Relaxed crystal structures

Zn2NF (Pna21), relaxed in r2SCAN:
{"group": "Pna2_1", "cell": {"a": 5.865, "b": 7.355, "c": 6.008}, "sites": [["Zn", "4a", 0.0282, 0.0037, 0.315], ["Zn", "4a", 0.4121, 0.1523, 1.0611], ["N", "4a", 0.0843, 0.1241, 0.0522], ["F", "4a", 0.4228, 0.0369, 0.3843]]}

MgZnNBr (Pna21), relaxed in r2SCAN:
{"group": "Pna2_1", "cell": {"a": 6.105, "b": 8.087, "c": 6.205}, "sites": [["Mg", "4a", 0.0304, 0.0785, 0.31], ["Zn", "4a", 0.2982, 0.2346, 0.9471], ["N", "4a", 0.0357, 0.1242, -0.0138], ["Br", "4a", 0.428, 0.1284, 0.4726]]}

ZnHfN2 (Pmc21), relaxed in PBEsol:
{"group": "Pmc2_1", "cell": {"a": 3.458, "b": 5.811, "c": 5.237}, "sites": [["Zn", "2a", 0, 0.3257, 0], ["Hf", "2b", 0.5, 0.8183, 0.9977], ["N", "2a", 0, 0.3418, 0.3882], ["N", "2b", 0.5, 0.8426, 0.3897]]}

Zn2ZrTiN4 (Pmc21), relaxed in r2SCAN:
{"group": "Pmc2_1", "cell": {"a": 6.797, "b": 5.732, "c": 5.21}, "sites": [["Zn", "4c", 0.2361, 0.3266, 0], ["Ti", "2a", 0, 0.8279, -0.0048], ["Zr", "2b", 0.5, 0.8159, -0.0004], ["N", "4c", 0.234, 0.3343, 0.392], ["N", "2a", 0, 0.8564, 0.365], ["N", "2b", 0.5, 0.8354, 0.401]]}

ZnZrN2 (Pmc21), relaxed in r2SCAN:
{"group": "Pmc2_1", "cell": {"a": 3.51, "b": 5.88, "c": 5.241}, "sites": [["Zn", "2a", 0, 0.3265, 0.9982], ["Zr", "2b", 0.5, 0.1837, 0.4952], ["N", "2a", 0, 0.3432, 0.3876], ["N", "2b", 0.5, 0.1586, 0.894]]}

Zn2HfZrN4 (Pmc21), relaxed in r2SCAN:
{"group": "Pmc2_1", "cell": {"a": 6.979, "b": 5.849, "c": 5.265}, "sites": [["Zn", "4c", 0.2483, 0.3268, 0], ["Hf", "2a", 0, 0.8189, -0.0023], ["Zr", "2b", 0.5, 0.8165, -0.0027], ["N", "4c", 0.2475, 0.3414, 0.3881], ["N", "2a", 0, 0.8436, 0.3882], ["N", "2b", 0.5, 0.8405, 0.3942]]}

Zn8Zr7TiN16 (Pm), relaxed in r2SCAN:
{"group": "Pm", "cell": {"a": 5.845, "b": 6.961, "c": 10.461, "beta": 90.11}, "sites": [["Ti", "1a", 0.8182, 0, 0.5046], ["Zr", "1a", 0.8185, 0, 0.9946], ["Zr", "1a", 0.1785, 0, 0.258], ["Zr", "1a", 0.1787, 0, 0.7374], ["Zr", "1b", 0.8096, 0.5, 1.0052], ["Zr", "1b", 0.1875, 0.5, 0.2451], ["Zr", "1b", 0.8243, 0.5, 0.4933], ["Zr", "1b", 0.1813, 0.5, 0.7538], ["Zn", "2c", 0.3244, 0.2436, 0], ["Zn", "2c", 0.6758, 0.2411, 0.2543], ["Zn", "2c", 0.3332, 0.2495, 0.5008], ["Zn", "2c", 0.6735, 0.2521, 0.7469], ["N", "1a", 0.8457, 0, 0.1926], ["N", "1a", 0.1421, 0, 0.4594], ["N", "1a", 0.8313, 0, 0.689], ["N", "1a", 0.1578, 0, 0.9374], ["N", "1b", 0.8375, 0.5, 0.2062], ["N", "1b", 0.1685, 0.5, 0.4441], ["N", "1b", 0.8444, 0.5, 0.6922], ["N", "1b", 0.1532, 0.5, 0.9554], ["N", "2c", 0.3449, 0.2441, 0.1962], ["N", "2c", 0.6694, 0.2351, 0.4495], ["N", "2c", 0.3427, 0.2538, 0.6942], ["N", "2c", 0.6548, 0.2512, 0.9425]]}

Zn(OH)Cl (Pna21), relaxed in PBEsol:
{"group": "Pna2_1", "cell": {"a": 6.187, "b": 7.31, "c": 5.612}, "sites": [["Zn", "4a", 0.0602, 0.1091, 0], ["O", "4a", 0.0497, 0.1046, 0.3398], ["Cl", "4a", 0.3977, 0.1337, 0.8407], ["H", "4a", 0.1791, 0.1562, 0.4135]]}

Zn16Zr15TiN32 (Pm), relaxed in r2SCAN:
{"group": "Pm", "cell": {"a": 5.862, "b": 13.981, "c": 10.476, "beta": 90.06}, "sites": [["Ti", "1a", 0.8162, 0, 0.5043], ["Zr", "1a", 0.8181, 0, 0.9945], ["Zr", "1a", 0.1764, 0, 0.2568], ["Zr", "1a", 0.1773, 0, 0.738], ["Zr", "2c", 0.8131, 0.2491, 0.0017], ["Zr", "2c", 0.1852, 0.2489, 0.2471], ["Zr", "2c", 0.8202, 0.2458, 0.4964], ["Zr", "2c", 0.1826, 0.25, 0.7512], ["Zr", "1b", 0.8161, 0.5, 0.9996], ["Zr", "1b", 0.1855, 0.5, 0.2499], ["Zr", "1b", 0.8175, 0.5, 0.4986], ["Zr", "1b", 0.1841, 0.5, 0.7486], ["Zn", "2c", 0.3244, 0.1218, -0.0003], ["Zn", "2c", 0.6739, 0.1202, 0.2527], ["Zn", "2c", 0.3301, 0.1235, 0.5004], ["Zn", "2c", 0.6715, 0.1249, 0.7477], ["Zn", "2c", 0.326, 0.375, 0.0006], ["Zn", "2c", 0.6749, 0.3743, 0.2519], ["Zn", "2c", 0.3291, 0.3737, 0.5008], ["Zn", "2c", 0.6751, 0.3741, 0.7496], ["N", "1a", 0.8441, 0, 0.192], ["N", "1a", 0.139, 0, 0.4578], ["N", "1a", 0.8309, 0, 0.6888], ["N", "1a", 0.1572, 0, 0.9378], ["N", "2c", 0.8393, 0.2476, 0.2017], ["N", "2c", 0.1632, 0.2486, 0.4462], ["N", "2c", 0.8426, 0.2493, 0.6954], ["N", "2c", 0.156, 0.2492, 0.9515], ["N", "1b", 0.8421, 0.5, 0.1994], ["N", "1b", 0.1612, 0.5, 0.4494], ["N", "1b", 0.8413, 0.5, 0.6978], ["N", "1b", 0.1584, 0.5, 0.9481], ["N", "2c", 0.3426, 0.122, 0.1961], ["N", "2c", 0.665, 0.1156, 0.4483], ["N", "2c", 0.3418, 0.1261, 0.6937], ["N", "2c", 0.6544, 0.125, 0.9427], ["N", "2c", 0.3449, 0.3749, 0.195], ["N", "2c", 0.6607, 0.3727, 0.4462], ["N", "2c", 0.3436, 0.3745, 0.6954], ["N", "2c", 0.6568, 0.3746, 0.9448]]}

Zn16Zr15TiN32 (P3m1), relaxed in r2SCAN:
{"group": "P3m1", "cell": {"a": 13.069, "c": 5.271}, "sites": [["Ti", "1a", 0, 0, 0.4674], ["Zr", "3d", 0.2498, 0.7502, 0.4488], ["Zr", "3d", 0.5003, 0.4997, 0.4495], ["Zr", "3d", 0.7503, 0.2497, 0.4482], ["Zr", "6e", 0.2471, -0.0006, 0.4436], ["Zn", "1c", "2/3", "1/3", 0.0003], ["Zn", "3d", 0.9198, 0.0802, -0.0004], ["Zn", "3d", 0.1671, 0.8329, -0.0014], ["Zn", "3d", 0.4166, 0.5834, 0.0008], ["Zn", "6e", 0.9173, 0.333, -0.0005], ["N", "1c", "2/3", "1/3", 0.6334], ["N", "3d", 0.9218, 0.0782, 0.6289], ["N", "3d", 0.1661, 0.8339, 0.633], ["N", "3d", 0.4167, 0.5833, 0.6343], ["N", "6e", 0.9172, 0.3321, 0.6327], ["N", "1b", "1/3", "2/3", 0.1907], ["N", "3d", 0.5831, 0.4169, 0.1898], ["N", "3d", 0.8342, 0.1658, 0.189], ["N", "3d", 0.0826, 0.9174, 0.1904], ["N", "6e", 0.5837, 0.6672, 0.1898]]}

Zn16Zr15TiN32 (P1), relaxed in r2SCAN:
{"group": "P1", "cell": {"a": 5.968, "b": 14.095, "c": 10.117, "alpha": 89.89, "beta": 89.93, "gamma": 89.96}, "sites": [["Ti", "1a", 0.6641, 0.1251, 0.7357], ["Zn", "1a", 0.8099, -0.0014, 0.4985], ["Zr", "1a", 0.8264, -0.0003, 0.9778], ["Zr", "1a", 0.1702, 0.0004, 0.2616], ["Zr", "1a", 0.1693, -0.002, 0.7158], ["Zr", "1a", 0.8115, 0.2491, 1.0045], ["Zr", "1a", 0.1922, 0.2485, 0.2426], ["Zr", "1a", 0.8206, 0.2474, 0.4784], ["Zr", "1a", 0.1739, 0.2504, 0.7464], ["Zr", "1a", 0.8178, 0.5, 0.9937], ["Zr", "1a", 0.1851, 0.5005, 0.2458], ["Zr", "1a", 0.8151, 0.5012, 0.4948], ["Zr", "1a", 0.1819, 0.5, 0.7426], ["Zr", "1a", 0.8153, 0.7506, 0.9982], ["Zr", "1a", 0.1858, 0.7523, 0.2422], ["Zr", "1a", 0.8188, 0.7551, 0.4892], ["Zr", "1a", 0.1779, 0.749, 0.7462], ["Zn", "1a", 0.3212, 0.1172, -0.0044], ["Zn", "1a", 0.6705, 0.1148, 0.2561], ["Zn", "1a", 0.3333, 0.124, 0.4912], ["Zn", "1a", 0.3278, 0.3757, -0.0043], ["Zn", "1a", 0.6722, 0.3778, 0.2483], ["Zn", "1a", 0.3281, 0.3744, 0.4962], ["Zn", "1a", 0.6688, 0.3742, 0.7458], ["Zn", "1a", 0.3289, 0.6257, -0.0036], ["Zn", "1a", 0.6723, 0.6266, 0.2479], ["Zn", "1a", 0.3291, 0.6275, 0.4956], ["Zn", "1a", 0.6708, 0.6273, 0.7454], ["Zn", "1a", 0.3272, 0.8807, -0.0045], ["Zn", "1a", 0.6705, 0.8837, 0.2496], ["Zn", "1a", 0.339, 0.8753, 0.4933], ["Zn", "1a", 0.6619, 0.873, 0.7443], ["N", "1a", 0.8456, 0.0032, 0.1851], ["N", "1a", 0.1554, 0.0012, 0.4696], ["N", "1a", 0.8154, 0.0075, 0.7189], ["N", "1a", 0.1633, -0.0007, 0.9283], ["N", "1a", 0.8422, 0.2483, 0.2118], ["N", "1a", 0.1679, 0.249, 0.4486], ["N", "1a", 0.8326, 0.2428, 0.6954], ["N", "1a", 0.1496, 0.2494, 0.9534], ["N", "1a", 0.8433, 0.5005, 0.2009], ["N", "1a", 0.1585, 0.4999, 0.453], ["N", "1a", 0.8388, 0.4985, 0.7029], ["N", "1a", 0.1594, 0.4999, 0.9499], ["N", "1a", 0.8411, 0.7521, 0.2045], ["N", "1a", 0.1632, 0.7513, 0.4482], ["N", "1a", 0.8393, 0.7516, 0.6994], ["N", "1a", 0.1571, 0.7509, 0.9542], ["N", "1a", 0.3457, 0.1208, 0.1963], ["N", "1a", 0.6614, 0.1226, 0.4587], ["N", "1a", 0.3466, 0.1274, 0.6987], ["N", "1a", 0.6504, 0.1286, 0.9281], ["N", "1a", 0.3473, 0.3751, 0.1961], ["N", "1a", 0.6541, 0.3754, 0.4492], ["N", "1a", 0.34, 0.3724, 0.6993], ["N", "1a", 0.6588, 0.3724, 0.9477], ["N", "1a", 0.3453, 0.625, 0.1974], ["N", "1a", 0.6565, 0.6264, 0.4485], ["N", "1a", 0.3431, 0.6245, 0.6976], ["N", "1a", 0.6571, 0.6247, 0.9474], ["N", "1a", 0.3383, 0.8806, 0.1979], ["N", "1a", 0.6627, 0.8792, 0.4486], ["N", "1a", 0.3371, 0.8724, 0.6969], ["N", "1a", 0.657, 0.875, 0.9468]]}
